Relaxed structures from a DFT study of an O vacancy near the interface of SiO2 on Si(001) (model 2)

They can include metastable forms and reference structures, such as a clean host or a free molecule. Learned potentials proposed many of the starting structures, and made any amorphous part.

A periodic cell (H6O83Si167, charge -2), relaxed in r2SCAN:
256
Lattice="12.1738 0 0 0 12.1738 0 0.0833 -0.0539 29.9199" pbc="T T T"
H 12.102 8.149 0.039
Si 9.055 6.934 0.209
O 7.855 7.944 0.647
Si 7.02 10.746 0.555
Si 4.085 5.251 0.671
Si 0.926 0.409 0.837
O 8.564 5.565 0.921
H 3.513 1.248 1.096
Si 10.046 3.012 1.09
O 3.856 6.803 1.067
Si 11.152 7.743 1.093
Si 4.903 1.76 1.229
Si 0.005 4.096 1.22
O 2.039 11.423 1.15
Si 10.904 11.641 1.266
Si 7.319 8.836 1.95
O 2.984 9.105 1.881
Si 6.135 0.051 2.232
Si 8.725 4.592 2.242
Si 1.128 2.338 2.306
Si 4.727 3.764 2.373
Si 3.538 7.658 2.43
Si 9.909 1.155 2.481
Si 12.05 6.066 2.471
Si 10.987 9.651 2.466
Si 2.506 10.564 2.47
Si 6.731 4.276 3.543
Si 5.587 8.007 3.517
Si 7.922 0.662 3.646
Si 9.026 9.185 3.628
Si 4.34 11.502 3.636
Si 2.955 3.005 3.695
Si 1.794 6.679 3.72
Si 10.261 5.465 3.824
Si 0.628 10.22 3.84
Si 11.634 1.818 3.883
Si 6.118 6.129 4.902
Si 3.673 1.17 4.995
Si 7.299 2.482 4.997
Si 4.935 9.715 5.031
Si 8.49 10.993 5.028
Si 2.391 4.841 5.067
Si 9.647 7.352 5.062
Si 0.042 12.11 5.144
Si 10.958 3.665 5.17
Si 1.215 8.434 5.189
Si 4.287 5.49 6.33
Si 1.886 0.568 6.439
Si 5.483 1.838 6.374
Si 9.101 3.037 6.442
Si 7.855 6.704 6.413
Si 3.098 9.1 6.426
Si 6.702 10.366 6.423
Si 10.331 11.541 6.427
Si 0.609 4.272 6.503
Si 11.502 7.886 6.469
Si 4.877 3.67 7.747
Si 6.095 0.019 7.767
Si 9.733 1.202 7.78
Si 1.244 2.402 7.794
Si 8.501 4.879 7.783
Si 12.149 6.092 7.847
Si 3.676 7.277 7.777
Si 7.281 8.536 7.785
Si 10.939 9.734 7.808
Si 2.475 10.926 7.802
Si 7.921 0.589 9.138
Si 11.575 1.784 9.143
Si 3.063 3.043 9.146
Si 0.617 10.34 9.147
Si 6.687 4.258 9.153
Si 10.318 5.465 9.177
Si 1.837 6.72 9.161
Si 5.466 7.928 9.16
Si 9.107 9.126 9.152
Si 4.285 11.582 9.152
Si 3.656 1.215 10.53
Si 7.289 2.396 10.495
Si 10.939 3.608 10.495
Si 2.446 4.876 10.497
Si 6.101 6.109 10.506
Si 9.727 7.321 10.524
Si 1.222 8.543 10.545
Si 4.874 9.77 10.521
Si 8.53 10.958 10.522
Si 12.189 12.143 10.545
Si 9.118 2.97 11.849
Si 0.595 4.256 11.827
Si 1.842 0.576 11.919
Si 5.483 1.802 11.9
Si 4.283 5.484 11.854
Si 7.914 6.737 11.894
Si 11.541 7.944 11.899
Si 3.044 9.199 11.896
Si 6.702 10.386 11.881
Si 10.361 11.517 11.909
Si 8.506 4.827 13.139
Si 9.713 1.15 13.249
Si 1.227 2.452 13.193
Si 4.916 3.665 13.226
Si 12.114 6.072 13.175
Si 3.695 7.344 13.168
Si 7.363 8.62 13.255
Si 6.038 12.144 13.313
Si 10.982 9.73 13.358
Si 2.427 10.957 13.386
Si 1.806 6.748 14.405
Si 11.567 1.83 14.529
Si 3.079 3.047 14.53
Si 10.265 5.426 14.528
Si 5.526 7.965 14.534
Si 7.883 0.539 14.647
Si 6.755 4.265 14.592
Si 9.152 9.177 14.749
Si 0.593 10.361 14.809
Si 4.265 11.512 14.793
Si 2.531 4.985 15.717
Si 6.366 6.221 15.841
Si 7.429 2.446 15.936
Si 10.913 3.611 15.905
Si 9.413 7.124 15.92
Si 3.661 1.301 15.996
Si 1.173 8.359 16.002
Si 12.123 0.16 16.074
Si 4.867 9.572 16.142
Si 8.498 11.011 16.2
O 7.874 6.672 16.495
Si 0.605 4.494 16.987
Si 4.233 6.04 17.023
Si 5.569 1.983 17.227
Si 11.505 7.296 17.155
Si 10.071 0.33 17.329
Si 3.227 8.217 17.312
Si 1.787 0.912 17.373
Si 9.301 2.661 17.419
Si 6.761 9.958 17.557
O 12.144 5.869 17.66
O 5.415 3.351 18.109
O 5.934 0.826 18.307
H 2.165 11.968 18.275
Si 1.508 3.01 18.517
O 11.371 8.099 18.562
Si 4.325 4.409 18.67
O 3.011 8.498 18.934
O 2.976 3.565 18.973
Si 5.985 11.572 19.04
O 9.883 10.147 19.198
Si 7.313 8.388 19.346
Si 10.456 11.642 19.447
O 6.276 7.119 19.468
O 8.863 7.819 19.456
Si 10.262 8.638 19.575
O 4.497 11.292 19.642
O 0.666 3.012 19.905
Si 8.918 3.133 19.895
O 12.033 11.638 19.893
O 4.87 4.944 20.099
O 7.904 1.92 20.254
O 7.004 11.669 20.311
Si 2.958 8.295 20.535
O 10.349 2.806 20.598
Si 5.423 6.358 20.634
H 7.088 9.172 20.584
O 9.608 -0.001 20.736
O 2.31 0.021 20.822
O 8.281 4.4 20.756
Si 8.08 0.486 20.983
O 4.139 7.281 21.037
O 1.471 7.824 20.986
O 11.009 8.675 21.005
Si 3.622 11.24 20.991
Si 11.864 2.741 21.138
Si 0.731 12.094 21.187
O 3.186 9.714 21.264
O 0.111 1.303 21.749
Si 12.215 7.889 21.746
O 11.672 6.37 21.838
O 6.417 5.941 21.858
Si 7.441 4.699 22.136
O 4.531 11.697 22.239
O 12.028 3.808 22.325
O 0.658 10.987 22.336
H 7.858 0.552 22.43
O 6.673 3.344 22.633
Si 11.959 5.271 22.971
O 0.157 8.614 23.204
O 8.378 5.128 23.399
Si 12.233 10.191 23.584
O 5.004 1.574 23.708
O 1.179 5.685 23.654
Si 4.599 0.017 23.767
O 10.711 10.706 23.799
Si 6.171 2.636 24.008
O 10.854 5.369 24.134
O 3.144 11.954 24.442
Si 9.436 4.779 24.583
O 5.704 11.405 24.631
O 9.604 3.171 24.73
O 7.373 1.862 24.786
O 8.196 10.658 24.763
O 5.638 6.365 24.931
O 0.97 10.5 24.895
O 5.547 3.772 24.962
O 3.267 5.215 24.958
O 6.326 8.886 24.961
Si 9.724 11.086 25.024
Si 1.679 5.374 25.149
O 9.693 0.532 25.21
Si 8.867 1.913 25.427
Si 4.777 5.091 25.441
Si 6.723 10.402 25.358
Si 2.397 10.994 25.502
O 1.015 3.953 25.599
Si 6.039 7.605 25.885
O 3.329 9.721 25.862
O 9.084 5.455 26.011
O 1.292 6.611 26.133
O 10.28 10.17 26.229
O 2.947 2.458 26.551
O 0.478 1.537 26.806
Si 1.405 2.892 26.769
O 7.344 7.254 26.767
O 4.819 7.884 26.903
O 2.17 11.746 26.91
O 8.78 2.214 27.007
O 6.669 10.543 26.984
O 4.744 5.12 27.055
H 3.647 2.604 27.198
Si 8.242 6.012 27.28
Si 3.718 8.995 27.269
O 11.999 8.481 27.448
Si 1.077 7.412 27.537
Si 11.118 9.86 27.567
Si 0.906 0.217 27.683
O 7.287 4.79 27.767
O 12.011 11.19 27.824
O 2.399 8.297 27.886
O 5.406 2.898 28.076
O 1.15 3.668 28.143
Si 5.747 4.49 28.142
O 5.479 0.283 28.263
O 4.416 10.034 28.306
Si 5.83 10.86 28.373
O 9.279 0.137 28.486
Si 8.875 1.706 28.529
O 9.146 6.56 28.51
O 0.898 6.255 28.668
O 10.007 9.777 28.762
Si 5.848 1.66 29.05
O 1.257 0.732 29.174
O 7.446 1.814 29.265
Si 1.288 4.78 29.292
O 9.873 2.638 29.389
O 5.448 5.136 29.579
Si 9.389 11.086 29.594
O 2.859 4.746 29.74

A periodic cell (H6O83Si167, charge +2), relaxed in r2SCAN:
256
Lattice="12.1738 0 0 0 12.1738 0 0.0833 -0.0539 29.9199" pbc="T T T"
H 12.084 8.155 0.054
Si 9.06 6.966 0.285
Si 7.056 10.75 0.544
Si 4.097 5.246 0.624
O 7.816 7.91 0.732
Si 0.946 0.421 0.822
O 8.607 5.553 0.932
O 3.815 6.781 1.046
H 3.542 1.234 1.066
Si 10.085 3.014 1.145
Si 11.157 7.763 1.131
O 2.043 11.424 1.146
Si 4.924 1.761 1.213
Si 0.036 4.119 1.238
Si 10.922 11.652 1.268
O 2.959 9.089 1.883
Si 7.293 8.856 1.979
Si 6.147 0.049 2.212
Si 1.133 2.341 2.307
Si 4.735 3.766 2.344
Si 8.727 4.586 2.252
Si 3.515 7.638 2.406
Si 9.918 1.141 2.503
Si 12.046 6.073 2.494
Si 10.984 9.668 2.484
Si 2.503 10.557 2.455
Si 6.722 4.267 3.536
Si 5.556 7.996 3.511
Si 7.919 0.654 3.647
Si 9.02 9.193 3.64
Si 4.343 11.487 3.61
Si 2.96 3.008 3.672
Si 1.785 6.674 3.722
Si 10.259 5.456 3.84
Si 0.628 10.223 3.841
Si 11.646 1.806 3.888
Si 6.101 6.116 4.896
Si 3.659 1.154 4.969
Si 7.28 2.467 4.994
Si 4.906 9.704 5.021
Si 8.466 10.988 5.035
Si 2.372 4.826 5.056
Si 9.612 7.344 5.057
Si 0.029 12.098 5.143
Si 10.946 3.642 5.168
Si 1.195 8.423 5.18
Si 4.266 5.464 6.314
Si 1.876 0.551 6.421
Si 5.459 1.808 6.353
Si 9.081 3.016 6.431
Si 7.824 6.686 6.406
Si 11.472 7.875 6.442
Si 3.074 9.083 6.413
Si 6.673 10.34 6.411
Si 10.31 11.528 6.415
Si 0.593 4.253 6.489
Si 6.055 -0.012 7.745
Si 4.842 3.634 7.716
Si 3.643 7.254 7.749
Si 9.696 1.173 7.772
Si 1.213 2.377 7.775
Si 8.458 4.851 7.767
Si 12.105 6.066 7.818
Si 7.239 8.506 7.772
Si 10.899 9.711 7.791
Si 2.446 10.903 7.781
Si 7.877 0.553 9.121
Si 11.544 1.752 9.122
Si 3.027 3.013 9.117
Si 6.642 4.218 9.125
Si 1.792 6.691 9.119
Si 5.427 7.89 9.138
Si 9.065 9.091 9.129
Si 0.582 10.309 9.12
Si 4.252 11.542 9.13
Si 10.277 5.433 9.154
Si 3.614 1.173 10.493
Si 7.232 2.357 10.471
Si 10.891 3.567 10.466
Si 2.388 4.847 10.452
Si 6.037 6.059 10.474
Si 9.678 7.284 10.49
Si 1.18 8.504 10.506
Si 4.818 9.723 10.501
Si 8.466 10.907 10.5
Si 12.14 12.104 10.515
Si 9.059 2.924 11.815
Si 0.546 4.223 11.783
Si 4.208 5.449 11.82
Si 7.85 6.689 11.834
Si 1.807 0.52 11.875
Si 5.423 1.761 11.874
Si 11.497 7.903 11.851
Si 2.996 9.134 11.872
Si 6.639 10.329 11.865
Si 10.306 11.455 11.871
Si 1.208 2.414 13.12
Si 8.436 4.79 13.082
Si 12.072 6.037 13.134
Si 9.641 1.086 13.205
Si 4.817 3.62 13.178
Si 3.611 7.281 13.165
Si 7.268 8.529 13.216
Si 10.921 9.672 13.324
Si 2.38 10.889 13.341
Si 5.939 12.096 13.278
Si 11.562 1.707 14.407
Si 10.198 5.412 14.449
Si 1.728 6.683 14.421
Si 3.006 2.999 14.523
Si 6.659 4.263 14.502
Si 5.439 7.895 14.53
Si 7.802 0.449 14.616
Si 9.06 9.075 14.671
Si 0.564 10.267 14.752
Si 4.18 11.454 14.782
Si 10.943 3.571 15.702
Si 2.451 4.917 15.743
Si 7.2 2.428 15.834
Si 6.263 6.148 15.859
Si 9.314 7.06 15.891
Si 12.142 0.064 15.973
Si 3.531 1.234 15.992
Si 1.077 8.293 16.014
Si 4.767 9.499 16.123
Si 8.383 10.843 16.128
O 7.787 6.592 16.468
Si 9.325 2.274 16.711
Si 0.508 4.437 17.009
Si 10.075 0.049 17.125
Si 4.122 5.942 17.11
Si 5.393 1.935 17.246
Si 11.378 7.258 17.163
Si 3.134 8.161 17.32
Si 1.669 0.892 17.42
O 11.987 5.803 17.613
Si 6.655 9.841 17.555
O 6.023 0.77 18.175
O 5.032 3.17 18.243
H 2.055 11.911 18.267
O 11.211 8.034 18.577
Si 1.2 2.968 18.656
Si 4.045 4.322 18.829
O 2.974 8.514 18.922
Si 5.957 11.544 18.967
O 2.612 3.619 19.226
O 9.85 10.16 19.257
Si 10.468 11.649 19.34
Si 7.167 8.33 19.424
O 6.218 6.997 19.621
O 8.736 7.858 19.554
Si 10.163 8.63 19.629
O 4.467 11.391 19.59
O 12.219 2.889 19.846
O 12.02 11.721 19.837
O 4.729 4.865 20.21
O 7.021 11.683 20.2
O 9.597 0.22 20.488
O 7.767 2.043 20.538
Si 2.886 8.347 20.529
H 6.859 9.172 20.605
Si 5.25 6.301 20.731
O 2.292 0.067 20.803
Si 8.068 0.457 20.93
O 3.987 7.256 21.05
O 1.383 7.956 20.957
Si 3.616 11.296 20.958
O 10.91 8.652 21.05
O 8.328 4.739 21.203
O 3.224 9.759 21.22
Si 0.716 12.092 21.17
Si 11.71 2.694 21.38
Si 8.516 3.146 21.405
O 10.06 2.78 21.563
O 0.094 1.256 21.844
O 11.715 6.369 21.829
Si 12.161 7.921 21.774
O 6.136 5.942 22.09
O 0.655 10.897 22.22
O 4.552 11.753 22.185
O 0.091 3.842 22.341
H 7.963 0.331 22.391
Si 7.406 5.088 22.526
O 7.264 3.334 22.76
Si 12.036 5.301 22.982
O 0.109 8.626 23.238
O 5.211 1.6 23.571
Si 0.104 10.22 23.568
Si 4.697 0.05 23.716
O 1.2 5.788 23.707
O 8.239 5.496 23.822
O 10.79 10.821 23.796
Si 6.351 2.595 24.063
O 10.838 5.355 24.052
O 3.265 12.055 24.447
O 5.802 11.427 24.555
O 9.5 3.277 24.739
O 5.696 3.906 24.692
Si 9.486 4.902 24.75
O 1.087 10.571 24.808
O 8.288 10.759 24.78
O 7.426 1.804 24.945
O 3.322 5.168 24.913
O 5.631 6.461 24.866
O 6.447 8.928 24.946
Si 9.821 11.161 25.047
O 9.811 0.615 25.25
Si 1.744 5.388 25.166
Si 6.812 10.449 25.343
Si 4.847 5.136 25.351
Si 8.956 1.958 25.518
Si 2.489 11.064 25.475
O 1.045 3.969 25.569
O 3.412 9.786 25.844
Si 6.106 7.649 25.858
O 9.351 5.509 26.224
O 1.404 6.599 26.188
O 10.382 10.208 26.217
O 2.97 2.565 26.602
O 7.414 7.222 26.7
O 0.503 1.562 26.807
Si 1.403 2.934 26.777
O 4.903 7.939 26.892
O 2.222 11.805 26.88
O 4.894 5.091 26.953
O 6.72 10.591 26.965
O 8.902 2.292 27.078
H 3.612 2.6 27.318
Si 3.786 9.043 27.251
Si 8.326 6.066 27.356
O 12.07 8.496 27.454
Si 1.159 7.44 27.563
Si 11.192 9.874 27.57
Si 0.956 0.245 27.676
O 7.388 4.818 27.806
O 12.085 11.2 27.845
O 2.474 8.343 27.875
O 5.506 2.918 28.067
O 1.068 3.729 28.125
Si 5.834 4.509 28.118
O 5.553 0.316 28.263
O 4.47 10.078 28.301
Si 5.883 10.891 28.358
O 9.322 0.152 28.489
Si 8.945 1.725 28.583
O 9.157 6.682 28.588
O 0.976 6.312 28.725
O 10.058 9.791 28.748
Si 5.919 1.685 29.055
O 1.303 0.764 29.172
O 7.512 1.83 29.31
Si 1.305 4.804 29.292
O 9.944 2.636 29.453
O 5.455 5.178 29.527
Si 9.43 11.088 29.581
O 2.886 4.683 29.702

A periodic cell (H6O83Si167, charge +2), relaxed in r2SCAN:
256
Lattice="12.1738 0 0 0 12.1738 0 0.0833 -0.0539 29.9199" pbc="T T T"
H 12.145 8.151 0.063
Si 9.067 6.92 0.188
Si 7.01 10.731 0.528
Si 4.098 5.247 0.658
O 7.864 7.912 0.673
Si 0.925 0.391 0.823
O 8.605 5.553 0.929
H 3.522 1.222 1.143
Si 10.051 2.986 1.086
O 3.882 6.795 1.084
Si 11.162 7.731 1.078
Si 4.911 1.747 1.22
Si 0.015 4.079 1.198
O 2.03 11.407 1.174
Si 10.895 11.625 1.266
Si 7.315 8.83 1.927
O 2.973 9.085 1.929
Si 6.142 0.034 2.213
Si 8.729 4.574 2.234
Si 1.125 2.325 2.297
Si 4.735 3.751 2.363
Si 3.542 7.636 2.434
Si 9.908 1.129 2.493
Si 12.05 6.045 2.457
Si 10.982 9.626 2.463
Si 2.502 10.553 2.479
Si 6.731 4.261 3.541
Si 5.594 7.988 3.536
Si 9.019 9.172 3.639
Si 4.354 11.49 3.635
Si 7.918 0.645 3.651
Si 2.956 2.995 3.678
Si 1.779 6.65 3.72
Si 10.272 5.442 3.828
Si 11.639 1.807 3.879
Si 0.608 10.208 3.85
Si 6.13 6.111 4.914
Si 3.674 1.156 4.992
Si 7.3 2.466 5.004
Si 4.933 9.7 5.034
Si 8.48 10.977 5.037
Si 2.397 4.818 5.065
Si 9.636 7.33 5.052
Si 0.032 12.093 5.146
Si 10.973 3.644 5.174
Si 1.218 8.408 5.179
Si 4.284 5.474 6.331
Si 1.886 0.563 6.431
Si 5.481 1.828 6.371
Si 9.102 3.032 6.438
Si 7.846 6.699 6.431
Si 3.088 9.087 6.429
Si 6.693 10.36 6.437
Si 10.322 11.536 6.432
Si 0.614 4.267 6.504
Si 11.483 7.881 6.456
Si 4.882 3.656 7.741
Si 6.081 0.008 7.774
Si 9.729 1.192 7.785
Si 1.252 2.393 7.793
Si 8.504 4.87 7.783
Si 12.151 6.084 7.838
Si 3.676 7.261 7.773
Si 7.271 8.524 7.796
Si 10.929 9.716 7.809
Si 2.468 10.909 7.799
Si 7.911 0.594 9.139
Si 11.578 1.787 9.136
Si 3.064 3.045 9.14
Si 6.68 4.26 9.149
Si 0.612 10.336 9.146
Si 10.308 5.471 9.176
Si 1.823 6.722 9.155
Si 5.446 7.926 9.169
Si 9.091 9.128 9.163
Si 4.271 11.584 9.156
Si 3.655 1.214 10.533
Si 7.286 2.403 10.491
Si 10.949 3.608 10.484
Si 2.444 4.874 10.488
Si 6.103 6.107 10.505
Si 9.725 7.316 10.524
Si 1.216 8.533 10.548
Si 4.856 9.76 10.536
Si 8.52 10.955 10.526
Si 12.188 12.14 10.534
Si 9.111 2.982 11.839
Si 0.59 4.268 11.818
Si 4.266 5.497 11.848
Si 1.838 0.592 11.912
Si 5.481 1.812 11.899
Si 7.897 6.746 11.894
Si 11.528 7.955 11.894
Si 3.018 9.213 11.914
Si 6.684 10.395 11.88
Si 10.362 11.525 11.899
Si 8.505 4.835 13.131
Si 9.716 1.158 13.236
Si 1.223 2.463 13.186
Si 4.915 3.677 13.209
Si 12.111 6.076 13.17
Si 3.689 7.344 13.176
Si 6.035 -0.019 13.305
Si 7.358 8.622 13.257
Si 10.974 9.743 13.357
Si 2.414 10.974 13.396
Si 1.778 6.776 14.408
Si 11.564 1.844 14.52
Si 3.068 3.065 14.522
Si 10.259 5.438 14.521
Si 5.507 8 14.537
Si 7.885 0.554 14.632
Si 6.742 4.274 14.586
Si 9.136 9.209 14.747
Si 0.577 10.39 14.81
Si 4.264 11.538 14.785
Si 2.556 5.014 15.703
Si 6.37 6.236 15.829
Si 7.448 2.457 15.921
Si 10.918 3.622 15.891
Si 9.41 7.148 15.904
Si 3.658 1.321 15.989
Si 1.161 8.387 16.006
Si 12.112 0.182 16.074
Si 4.862 9.604 16.15
Si 8.487 11.032 16.204
O 7.872 6.688 16.459
Si 0.613 4.505 16.977
Si 4.232 6.074 17.022
Si 5.58 2.001 17.22
Si 11.5 7.316 17.16
Si 10.07 0.343 17.338
Si 3.217 8.253 17.325
Si 1.783 0.924 17.368
Si 9.298 2.688 17.424
O 12.147 5.882 17.621
Si 6.758 9.979 17.569
O 5.455 3.401 18.045
O 5.926 0.845 18.291
H 2.173 11.97 18.251
Si 1.525 3.02 18.524
O 11.36 8.109 18.554
Si 4.352 4.418 18.658
O 3.017 3.544 18.907
O 3.013 8.508 18.931
Si 5.975 11.597 19.05
O 9.877 10.156 19.174
O 8.858 7.827 19.429
Si 7.31 8.392 19.359
O 6.262 7.136 19.457
Si 10.454 11.641 19.464
Si 10.255 8.649 19.58
O 4.489 11.305 19.628
O 0.695 3.066 19.904
Si 8.921 3.149 19.909
O 12.033 11.647 19.874
O 4.879 4.957 20.077
O 7.915 1.924 20.222
O 7.006 11.686 20.3
O 10.376 2.808 20.53
Si 2.951 8.304 20.546
Si 5.422 6.369 20.64
H 7.093 9.196 20.581
O 9.604 0.004 20.738
O 2.307 0.023 20.792
O 8.29 4.407 20.759
Si 8.078 0.502 20.986
O 4.128 7.279 21.025
O 1.459 7.841 20.963
O 11.003 8.687 20.999
Si 3.621 11.251 20.991
Si 11.875 2.761 21.128
Si 0.733 12.1 21.179
O 3.196 9.723 21.258
O 0.119 1.319 21.714
Si 12.211 7.898 21.747
O 6.423 5.948 21.847
O 11.673 6.38 21.831
Si 7.443 4.705 22.146
O 4.532 11.716 22.228
O 12 3.82 22.315
O 0.653 10.998 22.327
H 7.849 0.583 22.428
O 6.671 3.35 22.627
Si 11.955 5.283 22.97
O 0.162 8.626 23.197
O 8.383 5.132 23.401
O 1.185 5.675 23.645
Si 12.232 10.201 23.582
O 5.004 1.581 23.707
Si 4.599 0.025 23.765
O 10.71 10.711 23.797
Si 6.174 2.638 24.006
O 10.858 5.383 24.136
O 3.145 11.952 24.437
Si 9.445 4.783 24.583
O 5.704 11.407 24.623
O 9.613 3.176 24.738
O 7.382 1.862 24.774
O 8.2 10.663 24.767
O 5.639 6.363 24.926
O 0.967 10.506 24.894
O 5.562 3.771 24.972
O 3.267 5.196 24.963
O 6.328 8.886 24.96
Si 9.727 11.091 25.022
Si 1.68 5.358 25.139
O 9.7 0.535 25.221
Si 6.723 10.402 25.344
Si 8.871 1.915 25.42
Si 4.781 5.089 25.434
Si 2.398 10.991 25.494
O 1.01 3.942 25.598
Si 6.039 7.604 25.878
O 3.327 9.715 25.859
O 9.091 5.457 26.012
O 1.288 6.591 26.131
O 10.283 10.178 26.235
O 2.938 2.403 26.54
O 0.465 1.526 26.819
Si 1.407 2.872 26.752
O 7.338 7.253 26.775
O 4.821 7.878 26.903
O 2.168 11.732 26.912
O 8.767 2.209 27.009
O 6.663 10.548 26.98
H 3.654 2.617 27.147
O 4.75 5.117 27.056
Si 8.243 6.013 27.265
Si 3.71 8.979 27.257
Si 1.078 7.4 27.522
O 11.996 8.465 27.458
Si 11.126 9.848 27.557
Si 0.906 0.202 27.675
O 7.304 4.789 27.784
O 2.396 8.28 27.887
O 12.013 11.175 27.859
O 5.418 2.896 28.079
O 1.183 3.648 28.141
Si 5.76 4.489 28.129
O 5.455 0.271 28.282
O 4.404 10.015 28.313
Si 5.802 10.849 28.341
O 9.291 0.128 28.494
Si 8.867 1.695 28.518
O 9.151 6.559 28.507
O 0.896 6.249 28.675
O 10.014 9.756 28.769
Si 5.85 1.653 29.033
O 1.26 0.717 29.18
O 7.445 1.773 29.282
Si 1.298 4.775 29.264
O 9.858 2.62 29.406
O 5.457 5.121 29.581
Si 9.391 11.065 29.568
O 2.849 4.741 29.781
